Relaxed crystal structures

MgCd3O4 (P-43m), relaxed in r2SCAN:
{"group": "P-43m", "cell": {"a": 4.942}, "sites": [["Mg", "1a", 0, 0, 0], ["Cd", "3c", 0, 0.5, 0.5], ["O", "4e", 0.2318, 0.2318, 0.2318]]}

ZnO (F-43m), relaxed in r2SCAN:
{"group": "F-43m", "cell": {"a": 4.557}, "sites": [["Zn", "4a", 0, 0, 0], ["O", "4c", 0.25, 0.25, 0.25]]}

CoO (F-43m), relaxed in r2SCAN:
{"group": "F-43m", "cell": {"a": 4.506}, "sites": [["Co", "4a", 0, 0, 0], ["O", "4c", 0.25, 0.25, 0.25]]}
